Relaxed crystal structures

MnPt2B (Cmcm), relaxed in r2SCAN:
{"group": "Cmcm", "cell": {"a": 3.042, "b": 4.951, "c": 14.254}, "sites": [["Mn", "4a", 0, 0, 0], ["Pt", "8f", 0, 0.3471, 0.1523], ["B", "4c", 0, 0.6882, 0.25]]}

Pt2MnIn (I4/mmm), relaxed in r2SCAN:
{"group": "I4/mmm", "cell": {"a": 4.126, "c": 7.572}, "sites": [["Mn", "2a", 0, 0, 0], ["In", "2b", 0, 0, 0.5], ["Pt", "4d", 0, 0.5, 0.25]]}

Mn2Pt4ZnGa (P4/mmm), relaxed in r2SCAN:
{"group": "P4/mmm", "cell": {"a": 4.042, "c": 7.137}, "sites": [["Mn", "1a", 0, 0, 0], ["Ga", "1c", 0.5, 0.5, 0], ["Mn", "1d", 0.5, 0.5, 0.5], ["Zn", "1b", 0, 0, 0.5], ["Pt", "4i", 0, 0.5, 0.2478]]}
